Relaxed structures from a DFT study of Zn on Al's site in Al7BN8 (Cm)

They can include metastable forms and reference structures, such as a clean host or a free molecule. Learned potentials proposed many of the starting structures, and made any amorphous part.

A periodic cell (Al104B15N120Zn, charge -2, atomic moments summing to 0.3 μB), relaxed in r2SCAN:
240
Lattice="9.7746 -9.1373 5.2844 -9.7746 -9.1373 -5.2844 4.8652 -9.1373 -10.5552" pbc="T T T"
Al 0.051 -22.837 -13.13
Al 0.055 -19.773 -13.132
N -1.855 -19.664 -13.069
Al 0.037 -16.763 -13.126
Al -4.839 -16.727 -13.13
Al 0.049 -13.692 -13.134
N -1.838 -16.899 -12.935
N 0.806 -21.308 -12.284
N 0.654 -18.27 -12.258
B -2.426 -18.228 -12.252
N -4.242 -15.216 -12.261
N 0.806 -15.221 -12.286
Al -2.398 -15.236 -12.25
N 2.969 -21.299 -10.673
N 2.969 -15.217 -10.675
N -1.917 -12.171 -10.68
N -1.915 -18.274 -10.636
Al 4.86 -27.398 -10.547
N 3.1 -24.33 -10.538
Al 0.114 -21.303 -10.528
Al 4.867 -21.307 -10.544
Al -0.019 -18.262 -10.545
N 3.123 -18.258 -10.526
Al -4.899 -15.215 -10.546
N -1.767 -15.205 -10.509
Al 0.109 -15.217 -10.53
Al 4.865 -15.215 -10.544
Al -0.018 -12.173 -10.55
N 3.121 -12.174 -10.53
N 5.331 -25.899 -9.622
Al 2.482 -22.85 -9.636
N 5.481 -22.803 -9.628
N 0.606 -19.759 -9.625
Al 2.487 -19.753 -9.635
N 5.484 -19.805 -9.625
N 0.603 -16.762 -9.627
Al 2.484 -16.764 -9.636
N -4.28 -16.713 -9.625
Al -2.396 -16.709 -9.63
N 5.486 -16.713 -9.625
N -4.283 -13.714 -9.626
Al -2.401 -13.715 -9.631
N 0.605 -13.67 -9.63
Al 2.486 -13.667 -9.638
N 5.485 -13.718 -9.626
N 0.603 -10.675 -9.632
Al 2.487 -10.676 -9.64
N 5.484 -10.624 -9.628
Al 4.947 -22.848 -7.851
Al 0.063 -16.726 -7.85
Al 0.063 -13.7 -7.853
Al 0.065 -10.636 -7.854
N 3.027 -22.96 -7.79
N 7.909 -22.715 -7.794
N 7.911 -19.916 -7.787
Al 0.064 -19.794 -7.849
Al 4.946 -19.776 -7.847
Al 9.826 -19.799 -7.847
N 3.03 -19.654 -7.788
N 3.031 -16.868 -7.79
Al 4.947 -16.748 -7.847
Al 9.827 -16.729 -7.847
N -1.853 -16.608 -7.784
N 7.911 -16.611 -7.788
N -1.853 -13.818 -7.786
N 7.911 -13.821 -7.788
Al -4.822 -13.678 -7.849
Al 4.946 -13.68 -7.848
N 3.03 -13.56 -7.793
N -6.74 -10.782 -7.811
N 3.032 -10.772 -7.793
Al -4.826 -10.651 -7.85
Al 4.955 -10.647 -7.849
N -1.848 -10.518 -7.796
N 3.012 -7.463 -7.769
N 0.654 -21.306 -6.985
Al 2.497 -21.31 -6.98
N 5.696 -21.311 -7.004
B 7.328 -21.318 -6.992
N 10.416 -21.313 -6.984
N 0.814 -18.26 -7.005
B 2.448 -18.261 -6.987
N 5.537 -18.262 -6.984
Al 7.381 -18.264 -6.974
N 10.574 -18.263 -7.008
N -4.068 -15.213 -7.006
B -2.436 -15.212 -6.988
N 0.653 -15.213 -6.987
Al 2.497 -15.214 -6.983
N 5.699 -15.215 -7.004
B 7.332 -15.213 -6.987
N 10.414 -15.214 -6.987
B -7.319 -12.166 -6.995
N -4.231 -12.165 -6.987
Al -2.389 -12.164 -6.98
N 0.817 -12.168 -7.009
B 2.45 -12.162 -6.994
N 5.536 -12.168 -6.985
Al 7.38 -12.163 -6.975
N -4.053 -9.122 -7.014
B -2.433 -9.122 -6.996
N 0.654 -9.126 -6.986
Al 2.496 -9.121 -6.975
N 5.693 -9.121 -6.993
N 2.977 -18.26 -5.396
N 12.728 -18.274 -5.404
N -1.907 -15.212 -5.395
N 7.867 -15.217 -5.394
N -6.793 -12.181 -5.399
N 2.978 -12.164 -5.402
N -1.9 -9.121 -5.4
N 2.976 -6.075 -5.389
N 3.129 -21.307 -5.251
Al 4.876 -18.261 -5.264
Al -0.009 -15.212 -5.268
N 3.13 -15.213 -5.254
Al 9.769 -15.217 -5.261
Al -4.896 -12.16 -5.268
N -1.75 -12.164 -5.252
Al 0.126 -12.166 -5.252
Al 4.878 -12.17 -5.268
N -6.594 -9.198 -5.301
Al -4.763 -9.127 -5.252
Al -0.006 -9.121 -5.269
Al 5.007 -21.307 -5.246
Al 0.123 -18.259 -5.247
N 8.019 -18.261 -5.245
Al 9.902 -18.259 -5.243
Al 5.009 -15.216 -5.246
N 8.011 -12.172 -5.241
N 3.13 -9.122 -5.243
Al 5.01 -9.124 -5.244
Al 0.123 -6.077 -5.247
N 0.61 -19.808 -4.354
Al 2.493 -19.813 -4.358
Al 7.379 -19.757 -4.355
Al -2.388 -16.764 -4.356
N 5.5 -16.763 -4.351
Al 7.383 -16.766 -4.353
N 0.61 -16.711 -4.352
Al 2.495 -16.706 -4.354
Al 12.299 -16.707 -4.353
N -4.273 -13.665 -4.353
Al -2.391 -13.657 -4.361
N 0.611 -13.712 -4.355
Al 2.494 -13.713 -4.369
N 5.501 -13.668 -4.351
Al 7.382 -13.669 -4.353
Al -2.382 -10.669 -4.357
Al -7.268 -10.601 -4.364
N 0.616 -10.621 -4.35
Al 2.497 -10.617 -4.356
N -4.269 -7.577 -4.35
Al -2.395 -7.574 -4.358
Al 2.497 -7.626 -4.354
Al 2.496 -4.526 -4.355
N 5.496 -19.76 -4.347
N 10.397 -16.714 -4.347
N 10.374 -13.711 -4.343
N -4.253 -10.674 -4.347
N 5.49 -10.675 -4.341
Al 7.374 -10.681 -4.343
Zn -7.29 -7.612 -4.341
N 0.615 -7.624 -4.349
N 0.613 -4.53 -4.349
Al 0.076 -16.743 -2.568
Al 4.954 -16.73 -2.569
Al 9.851 -16.747 -2.572
Al 0.074 -13.678 -2.573
Al 4.954 -13.704 -2.573
Al 9.836 -13.681 -2.566
Al 0.074 -10.655 -2.572
Al 4.953 -10.638 -2.565
Al 0.071 -7.589 -2.573
Al 4.955 -7.61 -2.565
Al 0.07 -4.564 -2.572
N -1.846 -16.865 -2.515
N 7.934 -16.866 -2.512
N 3.043 -16.61 -2.526
N 3.042 -13.792 -2.545
N -1.846 -13.551 -2.517
N 7.922 -13.562 -2.506
N -1.837 -10.773 -2.513
N 7.922 -10.778 -2.501
N 3.038 -10.511 -2.51
N 3.039 -7.727 -2.508
N -1.841 -7.47 -2.514
N -1.844 -4.686 -2.516
N 3.038 -4.429 -2.511
N 0.66 -18.26 -1.713
Al 2.507 -18.256 -1.692
Al -2.384 -15.209 -1.708
N 0.816 -15.206 -1.733
B 2.464 -15.185 -1.699
N 5.553 -15.217 -1.713
Al 7.39 -15.219 -1.699
N 10.585 -15.211 -1.718
B 12.217 -15.22 -1.703
B -2.425 -12.172 -1.717
N 0.664 -12.165 -1.708
Al 2.507 -12.166 -1.7
N 5.707 -12.171 -1.724
B 7.338 -12.171 -1.705
Al -2.376 -9.123 -1.704
N 0.825 -9.12 -1.727
B 2.456 -9.121 -1.711
N 5.545 -9.124 -1.702
Al 7.387 -9.124 -1.694
B -2.431 -6.08 -1.717
N 0.662 -6.077 -1.707
Al 2.505 -6.077 -1.697
Al -2.38 -3.034 -1.706
N 0.822 -3.032 -1.729
N 3.001 -15.118 -0.206
N 7.868 -12.173 -0.113
N 2.986 -9.119 -0.116
Al 0.122 -15.218 0.029
Al 4.862 -15.224 0.002
N 8.023 -15.217 0.034
N 3.136 -12.152 0.032
Al 5.01 -12.176 0.034
Al 9.765 -12.171 0.017
Al 0.134 -9.123 0.03
Al 4.884 -9.126 0.016
N 8.02 -9.123 0.037
N 3.138 -6.08 0.034
Al 5.016 -6.075 0.035
Al 0.137 -3.031 0.03
Al 2.501 -13.671 0.901
N 5.502 -13.723 0.93
Al 7.38 -13.725 0.924
Al 2.5 -10.669 0.923
N 5.504 -10.626 0.93
Al 7.385 -10.622 0.925
Al 2.503 -7.574 0.924
N 5.504 -7.625 0.93
Al 2.502 -4.582 0.921
Al 9.848 -10.633 2.711
N 7.929 -10.52 2.766
B 7.343 -9.127 3.571

A periodic cell (Al41B6N48Zn, charge +3), relaxed in HSE06:
96
Lattice="9.7657 0 0.0055 4.8829 -9.1373 0.0027 -0.0177 0 -10.5579" pbc="T T T"
Al 10.009 -6.155 -10.474
N 8.007 -3.092 -10.535
Al 9.891 -3.069 -10.543
Zn 7.15 -7.904 -9.747
N 10.56 -7.675 -9.677
Al 12.407 -7.629 -9.678
Al 7.36 -1.554 -9.656
Al 2.48 -1.534 -9.671
N 5.301 -7.652 -9.638
Al 2.514 -4.605 -9.639
N 5.508 -4.575 -9.639
N 10.39 -4.586 -9.596
N 5.479 -1.592 -9.624
N 10.369 -1.515 -9.641
N 8.291 -6.091 -9.483
Al 7.328 -4.362 -9.433
N 8.336 -6.716 -8.353
Al 10.129 -7.548 -7.93
Al 4.931 -4.567 -7.854
Al 4.944 -1.5 -7.851
Al 9.797 -1.548 -7.877
Al 4.926 -7.608 -7.826
N 12.786 -7.471 -7.766
N 3.043 -4.71 -7.797
Al 9.842 -4.496 -7.816
N 7.894 -1.585 -7.798
N 2.989 -1.399 -7.755
N 7.908 -4.197 -7.675
N 10.367 -9.091 -7.014
Al 12.235 -9.121 -6.964
N 5.558 -6.095 -7.012
B 12.249 -6.067 -6.977
N 10.617 -6.028 -6.998
Al 2.487 -3.109 -6.959
N 5.678 -3.02 -7.006
N 10.427 -3.009 -6.965
N 0.853 -0.045 -6.998
Al 7.341 -5.801 -6.95
B 7.332 -2.945 -6.949
B 2.29 -0.454 -6.777
N 12.73 -6.095 -5.406
N 7.84 -3 -5.369
N 2.936 -0.084 -5.448
Al 4.856 -6.097 -5.285
N 8.002 -6.106 -5.303
Al 9.885 -6.097 -5.263
Al 4.989 -3.046 -5.255
Al 9.739 -3.036 -5.256
Al 4.861 -0.017 -5.292
N 3.115 -3.074 -5.248
Al 0.07 -0.023 -5.232
N 7.977 -0.005 -5.25
Al 7.328 -7.621 -4.479
Al 12.227 -7.652 -4.373
N 5.47 -7.604 -4.384
N 10.334 -7.649 -4.37
Al 2.462 -4.556 -4.37
N 5.489 -4.605 -4.376
Al 7.362 -4.575 -4.416
N 10.342 -4.555 -4.353
N 5.46 -1.499 -4.363
Al 2.466 -1.631 -4.319
N 10.363 -1.552 -4.338
Al 7.34 -1.481 -4.338
Al 4.919 -7.679 -2.608
Al 9.827 -7.624 -2.591
N 7.869 -7.463 -2.595
N 7.876 -4.785 -2.554
Al 9.828 -4.612 -2.578
Al 4.915 -4.547 -2.61
Al 4.943 -1.556 -2.584
Al 9.817 -1.542 -2.569
N 12.781 -7.762 -2.531
N 3.008 -4.461 -2.53
N 3.024 -1.693 -2.517
N 7.902 -1.427 -2.512
B 7.197 -6.124 -2.242
N 5.751 -6.119 -1.798
N 5.702 -0.021 -1.768
N 10.378 -6.118 -1.689
Al 12.247 -6.114 -1.726
B 2.441 -3.079 -1.729
N 5.529 -3.073 -1.722
Al 7.355 -3.079 -1.698
N 10.573 -3.079 -1.736
N 0.661 -0.02 -1.729
Al 2.49 -0.042 -1.735
B 7.325 -0.04 -1.74
N 7.867 -0.058 -0.174
N 2.977 -3.079 -0.128
Al 5.002 -6.084 -0.013
N 12.905 -6.08 -0.011
Al 4.874 -3.065 -0.011
N 3.225 -0.093 -0.043
Al 9.729 -0.062 -0.035
Al 5.088 -0.04 0.001

A periodic cell (Al41B6N48Zn, charge +2, net moment 1 μB), relaxed in HSE06:
96
Lattice="9.7657 0 0.0055 4.8829 -9.1373 0.0027 -0.0177 0 -10.5579" pbc="T T T"
N 8.01 -3.101 -10.537
Al 9.898 -3.075 -10.533
Al 5.06 -0.024 -10.547
Al 9.929 -6.133 -10.436
Zn 7.19 -7.868 -9.706
N 10.559 -7.66 -9.673
Al 12.403 -7.62 -9.667
Al 7.361 -1.566 -9.654
Al 2.481 -1.527 -9.675
N 5.301 -7.665 -9.64
N 8.211 -6.117 -9.582
Al 2.527 -4.605 -9.64
N 5.508 -4.565 -9.641
N 10.431 -4.57 -9.593
N 5.48 -1.583 -9.624
N 10.368 -1.515 -9.64
Al 7.35 -4.421 -9.454
N 8.286 -6.79 -8.345
Al 10.039 -7.515 -7.941
Al 4.948 -4.564 -7.854
Al 9.794 -1.555 -7.877
Al 4.944 -1.489 -7.851
Al 4.941 -7.605 -7.834
N 12.807 -7.468 -7.759
N 3.062 -4.706 -7.794
Al 9.837 -4.522 -7.832
N 7.891 -1.578 -7.796
N 2.988 -1.404 -7.753
N 7.904 -4.203 -7.683
N 10.356 -9.07 -7.021
Al 12.225 -9.102 -6.974
N 5.563 -6.091 -7.007
B 12.247 -6.071 -6.973
N 10.649 -6.032 -6.994
Al 7.366 -5.847 -6.997
Al 2.485 -3.117 -6.964
N 5.68 -3.009 -7.003
B 7.333 -2.953 -6.961
N 10.422 -3.022 -6.969
N 0.851 -0.054 -6.992
B 2.29 -0.453 -6.781
N 12.741 -6.095 -5.389
N 7.843 -3 -5.369
N 2.938 -0.084 -5.447
Al 4.862 -6.094 -5.289
N 8.008 -6.11 -5.316
Al 9.894 -6.096 -5.271
Al 4.988 -3.045 -5.257
Al 9.74 -3.041 -5.261
Al 4.865 -0.011 -5.295
N 7.971 -0.002 -5.251
N 3.112 -3.074 -5.247
Al 0.065 -0.022 -5.235
Al 7.332 -7.618 -4.483
N 5.471 -7.605 -4.382
N 10.334 -7.645 -4.361
Al 12.228 -7.647 -4.366
Al 2.466 -4.558 -4.364
N 5.49 -4.601 -4.373
Al 7.364 -4.582 -4.434
N 5.46 -1.496 -4.363
N 10.345 -4.556 -4.348
Al 2.465 -1.628 -4.321
N 10.36 -1.553 -4.341
Al 7.34 -1.482 -4.341
Al 4.917 -7.675 -2.604
Al 9.828 -7.614 -2.578
N 7.869 -7.462 -2.599
N 7.877 -4.784 -2.564
Al 9.83 -4.614 -2.572
Al 4.916 -4.548 -2.606
Al 4.942 -1.549 -2.58
Al 9.818 -1.541 -2.568
N 12.778 -7.757 -2.525
N 3.009 -4.462 -2.524
N 3.025 -1.686 -2.522
N 7.902 -1.429 -2.514
B 7.199 -6.123 -2.241
N 5.753 -6.117 -1.802
N 5.702 -0.018 -1.762
N 10.369 -6.112 -1.664
Al 12.237 -6.111 -1.702
B 2.446 -3.077 -1.72
N 5.532 -3.07 -1.724
Al 7.359 -3.082 -1.699
N 10.574 -3.075 -1.734
N 0.658 -0.018 -1.731
Al 2.489 -0.035 -1.726
B 7.324 -0.038 -1.728
N 7.866 -0.061 -0.172
N 2.987 -3.072 -0.135
Al 5.023 -6.092 -0.001
N 12.927 -6.079 -0.007
Al 4.881 -3.06 -0.007
N 3.218 -0.101 -0.048
Al 9.734 -0.056 -0.028

A periodic cell (Al41B6N48Zn, charge +1), relaxed in HSE06:
96
Lattice="9.7657 0 0.0055 4.8829 -9.1373 0.0027 -0.0177 0 -10.5579" pbc="T T T"
Al 5.036 -6.099 -10.546
N 8.013 -3.096 -10.539
Al 9.902 -3.081 -10.524
Al 5.051 -0.007 -10.536
Al 9.865 -6.118 -10.409
Zn 7.211 -7.836 -9.696
N 10.568 -7.644 -9.671
Al 12.411 -7.61 -9.66
N 8.138 -6.125 -9.722
Al 7.359 -1.57 -9.654
Al 2.479 -1.516 -9.675
N 5.281 -7.68 -9.638
Al 2.537 -4.608 -9.638
N 5.51 -4.552 -9.641
N 10.454 -4.564 -9.586
N 5.481 -1.574 -9.621
N 10.366 -1.518 -9.638
Al 7.375 -4.464 -9.477
N 8.255 -6.864 -8.318
Al 9.98 -7.49 -7.949
Al 4.966 -4.563 -7.855
Al 9.792 -1.563 -7.875
Al 4.963 -7.605 -7.837
N 3.08 -4.704 -7.79
Al 9.823 -4.549 -7.841
N 7.89 -1.572 -7.795
Al 4.943 -1.478 -7.85
N 12.825 -7.463 -7.748
N 7.897 -4.203 -7.69
N 2.987 -1.413 -7.75
N 10.353 -9.056 -7.022
Al 12.219 -9.087 -6.98
N 5.57 -6.087 -7
B 12.253 -6.076 -6.971
N 10.673 -6.035 -6.987
Al 7.392 -5.882 -7.037
Al 2.48 -3.125 -6.968
N 5.679 -2.999 -7
B 7.33 -2.958 -6.972
N 10.416 -3.037 -6.972
N 0.847 -0.066 -6.986
B 2.292 -0.45 -6.788
N 12.75 -6.095 -5.374
N 7.843 -2.999 -5.368
N 2.939 -0.084 -5.447
Al 4.869 -6.093 -5.291
N 8.011 -6.11 -5.322
Al 9.898 -6.096 -5.277
Al 4.986 -3.042 -5.257
Al 9.739 -3.047 -5.264
Al 4.866 -0.005 -5.298
N 3.109 -3.074 -5.247
Al 0.062 -0.023 -5.236
N 7.966 0 -5.25
Al 7.335 -7.614 -4.486
N 5.473 -7.607 -4.382
N 10.336 -7.643 -4.355
Al 12.23 -7.644 -4.359
Al 2.469 -4.56 -4.359
N 5.49 -4.597 -4.371
Al 7.365 -4.586 -4.444
N 5.458 -1.492 -4.361
N 10.348 -4.557 -4.343
Al 2.464 -1.625 -4.323
N 10.358 -1.556 -4.342
Al 7.34 -1.484 -4.342
Al 4.916 -7.672 -2.602
Al 9.828 -7.606 -2.568
N 7.869 -7.462 -2.605
N 7.876 -4.782 -2.567
Al 9.83 -4.616 -2.565
Al 4.916 -4.548 -2.602
Al 4.94 -1.543 -2.575
Al 9.818 -1.542 -2.567
N 12.777 -7.753 -2.519
N 3.009 -4.46 -2.52
N 3.023 -1.683 -2.527
N 7.902 -1.431 -2.516
B 7.201 -6.124 -2.233
N 5.75 -6.115 -1.81
N 5.702 -0.014 -1.757
N 10.367 -6.107 -1.65
Al 12.233 -6.108 -1.684
B 2.449 -3.074 -1.712
N 5.532 -3.066 -1.725
Al 7.361 -3.083 -1.696
N 10.575 -3.074 -1.732
N 0.656 -0.019 -1.734
Al 2.489 -0.029 -1.718
B 7.323 -0.034 -1.717
N 7.866 -0.063 -0.174
N 2.992 -3.069 -0.136
N 3.217 -0.116 -0.056
N 12.949 -6.075 -0.006
Al 4.884 -3.054 -0.002
Al 9.737 -0.055 -0.024

A periodic cell (Al41B6N48Zn, net moment 1 μB), relaxed in HSE06:
96
Lattice="9.7657 0 0.0055 4.8829 -9.1373 0.0027 -0.0177 0 -10.5579" pbc="T T T"
Al 4.983 -6.094 -10.554
N 12.87 -6.088 -10.547
N 8.017 -3.059 -10.536
Al 9.901 -3.052 -10.539
Al 5.03 -0.013 -10.543
Al 2.489 -4.604 -9.651
Al 2.501 -1.492 -9.659
N 5.377 -7.626 -9.642
N 10.384 -7.601 -9.625
Al 12.28 -7.59 -9.64
N 5.481 -4.554 -9.64
N 10.367 -4.606 -9.638
Al 7.342 -4.505 -9.61
N 5.505 -1.567 -9.638
Al 7.379 -1.56 -9.645
N 10.378 -1.498 -9.643
Zn 7.329 -7.785 -9.505
Al 4.941 -7.602 -7.851
Al 4.949 -4.594 -7.856
Al 9.841 -4.572 -7.855
Al 4.958 -1.523 -7.863
Al 9.853 -1.535 -7.859
Al 9.844 -7.646 -7.837
N 12.789 -7.488 -7.781
N 3.033 -4.71 -7.806
N 7.921 -4.463 -7.797
N 7.928 -1.669 -7.8
N 3.044 -1.407 -7.805
N 7.964 -7.779 -7.638
B 7.36 -9.12 -6.964
N 5.547 -6.097 -6.992
Al 7.388 -6.116 -6.961
N 10.597 -6.099 -7.014
B 12.218 -6.106 -6.998
Al 2.503 -3.052 -6.993
N 5.716 -3.057 -7.021
N 10.428 -3.055 -7.002
B 7.337 -3.046 -6.997
N 0.831 0 -7.017
N 5.559 -0.026 -6.99
Al 7.391 -0.015 -6.98
N 12.745 -6.102 -5.404
N 7.862 -3.049 -5.415
N 2.979 -0.028 -5.374
Al 4.878 -6.101 -5.281
Al 9.897 -6.101 -5.261
N 3.139 -3.057 -5.268
Al 5.015 -3.05 -5.266
Al 9.763 -3.054 -5.287
Al 0.139 -0.01 -5.264
Al 4.879 -0.014 -5.282
N 8.026 -0.01 -5.256
N 8.021 -6.085 -5.236
Al 12.264 -7.658 -4.37
N 5.499 -7.596 -4.363
Al 7.381 -7.591 -4.375
N 10.382 -7.65 -4.364
N 5.495 -4.598 -4.364
Al 7.372 -4.597 -4.383
Al 2.498 -4.545 -4.381
N 10.381 -4.55 -4.364
Al 2.493 -1.578 -4.364
N 10.376 -1.563 -4.36
N 5.502 -1.509 -4.359
Al 7.382 -1.496 -4.369
Al 4.961 -7.638 -2.587
Al 9.845 -7.614 -2.588
Al 4.956 -4.558 -2.588
Al 9.856 -4.584 -2.586
Al 4.959 -1.543 -2.582
Al 9.848 -1.519 -2.581
N 12.811 -7.758 -2.522
N 7.921 -7.479 -2.535
N 7.928 -4.692 -2.534
N 3.042 -4.445 -2.533
N 3.039 -1.674 -2.527
N 7.929 -1.401 -2.521
N 5.714 -6.095 -1.756
B 7.334 -6.092 -1.798
N 5.725 -0.006 -1.75
N 10.442 -6.102 -1.733
Al 12.28 -6.101 -1.718
B 2.465 -3.051 -1.731
N 5.551 -3.054 -1.717
N 10.601 -3.055 -1.739
Al 7.389 -3.044 -1.704
N 0.669 -0.007 -1.725
Al 2.508 -0.004 -1.713
B 7.342 -0.009 -1.733
N 7.917 -5.94 -0.3
N 2.984 -3.058 -0.136
N 7.86 -0.016 -0.137
Al 9.835 -6.117 -0.005
Al 4.881 -3.05 -0.004
N 3.202 -0.058 -0.039
Al 9.762 -0.002 -0.009

A periodic cell (Al41B6N48Zn, charge -1), relaxed in HSE06:
96
Lattice="9.7657 0 0.0055 4.8829 -9.1373 0.0027 -0.0177 0 -10.5579" pbc="T T T"
Al 4.866 -3.046 -10.553
Al 4.996 -6.099 -10.535
N 12.877 -6.079 -10.541
N 8.016 -3.031 -10.539
Al 9.892 -3.048 -10.532
Al 5.012 -0.004 -10.535
Al 7.374 -4.539 -9.669
Al 2.497 -1.48 -9.651
N 5.338 -7.642 -9.631
Zn 7.359 -7.635 -9.625
N 10.385 -7.591 -9.629
Al 12.278 -7.58 -9.641
Al 2.479 -4.605 -9.649
N 10.366 -4.598 -9.632
N 5.487 -4.545 -9.639
N 5.503 -1.558 -9.63
Al 7.375 -1.555 -9.646
N 10.376 -1.5 -9.635
Al 4.943 -7.607 -7.856
Al 9.827 -7.644 -7.85
Al 4.957 -4.591 -7.863
Al 9.833 -4.565 -7.857
Al 4.953 -1.519 -7.859
Al 9.848 -1.53 -7.857
N 12.783 -7.482 -7.77
N 3.033 -4.706 -7.799
N 7.915 -4.451 -7.802
N 7.925 -1.655 -7.797
N 3.04 -1.404 -7.794
N 7.946 -7.779 -7.659
B 7.351 -9.113 -6.978
N 5.541 -6.096 -6.99
Al 7.385 -6.116 -6.972
N 10.587 -6.095 -7.008
B 12.212 -6.105 -6.994
N 5.71 -3.054 -7.017
B 7.339 -3.056 -7.005
N 10.423 -3.05 -6.995
Al 2.499 -3.049 -6.991
N 0.827 0 -7.007
N 5.549 -0.018 -6.985
Al 7.383 -0.005 -6.976
N 12.744 -6.095 -5.395
N 7.86 -3.047 -5.414
N 2.977 -0.018 -5.364
Al 4.879 -6.097 -5.278
Al 9.893 -6.097 -5.255
N 3.137 -3.054 -5.264
Al 9.76 -3.052 -5.28
Al 5.014 -3.048 -5.261
Al 0.139 -0.003 -5.256
Al 4.874 -0.005 -5.275
N 8.024 -0.005 -5.25
N 8.017 -6.084 -5.239
Al 12.265 -7.651 -4.36
N 5.497 -7.59 -4.352
Al 7.383 -7.582 -4.355
N 10.382 -7.644 -4.355
N 5.49 -4.595 -4.359
Al 7.374 -4.595 -4.372
Al 2.497 -4.54 -4.37
N 10.382 -4.545 -4.358
Al 2.492 -1.57 -4.362
N 10.374 -1.558 -4.353
N 5.499 -1.504 -4.355
Al 7.381 -1.494 -4.365
Al 4.967 -7.624 -2.569
Al 9.839 -7.606 -2.574
Al 4.961 -4.558 -2.575
Al 9.838 -4.581 -2.578
Al 4.954 -1.535 -2.574
Al 9.846 -1.514 -2.572
N 12.811 -7.744 -2.517
N 7.925 -7.482 -2.52
N 7.924 -4.668 -2.547
N 3.043 -4.442 -2.527
N 3.036 -1.671 -2.53
N 7.927 -1.393 -2.523
N 5.713 -6.085 -1.739
B 7.355 -6.069 -1.704
N 10.435 -6.093 -1.724
Al 12.27 -6.091 -1.702
B 2.463 -3.048 -1.72
N 5.548 -3.044 -1.713
Al 7.391 -3.041 -1.702
N 10.6 -3.049 -1.735
N 0.669 -0.004 -1.72
Al 2.514 0 -1.695
N 5.724 -0.001 -1.745
B 7.342 -0.005 -1.718
N 7.891 -5.996 -0.21
N 2.985 -3.061 -0.128
N 7.858 -0.01 -0.139
Al 9.756 -6.101 -0.004
N 3.197 -0.082 -0.028
Al 9.763 -0.001 0.004

A periodic cell (Al41B6N48Zn, charge -2, net moment 1 μB), relaxed in HSE06:
96
Lattice="9.7657 0 0.0055 4.8829 -9.1373 0.0027 -0.0177 0 -10.5579" pbc="T T T"
Al 4.991 -6.098 -10.543
N 8.004 -3.038 -10.527
Al 9.881 -3.041 -10.531
Al 5 -0.011 -10.534
Al 12.28 -7.582 -9.675
Al 2.482 -4.601 -9.683
Al 7.375 -4.551 -9.664
N 5.342 -7.638 -9.63
Zn 7.359 -7.622 -9.622
N 10.385 -7.594 -9.64
N 10.367 -4.595 -9.643
N 5.489 -4.549 -9.637
N 5.495 -1.562 -9.622
Al 7.368 -1.562 -9.632
Al 2.491 -1.471 -9.639
N 10.368 -1.496 -9.627
Al 4.94 -7.602 -7.854
Al 9.824 -7.644 -7.86
Al 4.954 -4.594 -7.861
Al 9.833 -4.567 -7.867
Al 4.949 -1.52 -7.852
N 12.779 -7.489 -7.809
N 3.034 -4.695 -7.842
N 7.916 -4.454 -7.801
N 7.922 -1.66 -7.782
Al 9.847 -1.531 -7.848
N 3.037 -1.403 -7.782
N 7.944 -7.782 -7.658
B 7.358 -9.113 -6.971
Al 12.268 -9.129 -6.966
N 5.538 -6.095 -6.975
Al 7.382 -6.117 -6.967
N 10.572 -6.098 -7.033
B 12.214 -6.114 -7.033
Al 2.505 -3.065 -6.985
N 5.709 -3.053 -7.012
N 10.427 -3.055 -6.995
B 7.342 -3.044 -6.997
N 0.822 0 -7.005
N 5.551 -0.015 -6.987
N 12.725 -6.097 -5.519
N 7.868 -3.043 -5.412
N 2.984 -0.022 -5.365
Al 9.908 -6.097 -5.26
N 3.132 -3.076 -5.251
Al 9.772 -3.058 -5.275
Al 5.01 -3.049 -5.257
Al 0.134 -0.003 -5.253
Al 4.885 -0.002 -5.269
N 12.902 -9.119 -5.236
Al 4.848 -6.096 -5.249
N 8.024 -6.084 -5.238
N 5.509 -7.601 -4.357
N 10.395 -7.642 -4.358
N 5.503 -4.584 -4.361
Al 7.38 -4.593 -4.365
N 10.397 -4.549 -4.359
Al 2.496 -1.578 -4.355
N 10.376 -1.558 -4.354
N 5.501 -1.504 -4.353
Al 7.385 -1.484 -4.358
Al 7.389 -7.585 -4.348
Al 12.297 -7.586 -4.32
Al 2.532 -4.606 -4.331
Al 4.923 -7.597 -2.582
Al 9.862 -7.612 -2.574
Al 4.916 -4.585 -2.585
Al 9.86 -4.576 -2.579
Al 4.946 -1.545 -2.569
Al 9.839 -1.503 -2.569
N 12.781 -7.874 -2.454
N 7.943 -7.477 -2.518
N 7.939 -4.678 -2.542
N 3.011 -4.308 -2.463
N 3.032 -1.628 -2.526
N 7.925 -1.434 -2.52
Al 12.313 -6.09 -1.804
N 5.545 -9.122 -1.72
Al 7.39 -9.115 -1.69
N 5.734 -6.086 -1.729
B 7.367 -6.065 -1.704
N 10.457 -6.093 -1.734
N 5.542 -3.063 -1.715
Al 7.385 -3.063 -1.701
B 2.462 -3.012 -1.71
N 10.582 -3.026 -1.724
N 5.709 -0.026 -1.732
B 7.34 -0.035 -1.704
N 7.908 -5.997 -0.21
N 2.98 -3.031 -0.105
N 7.855 -0.037 -0.118
Al 14.642 -9.135 0.004
Al 9.774 -6.101 -0.019
N 12.892 -6.079 -0.031
Al 4.878 -3.049 0.003
N 3.183 -0.069 -0.016
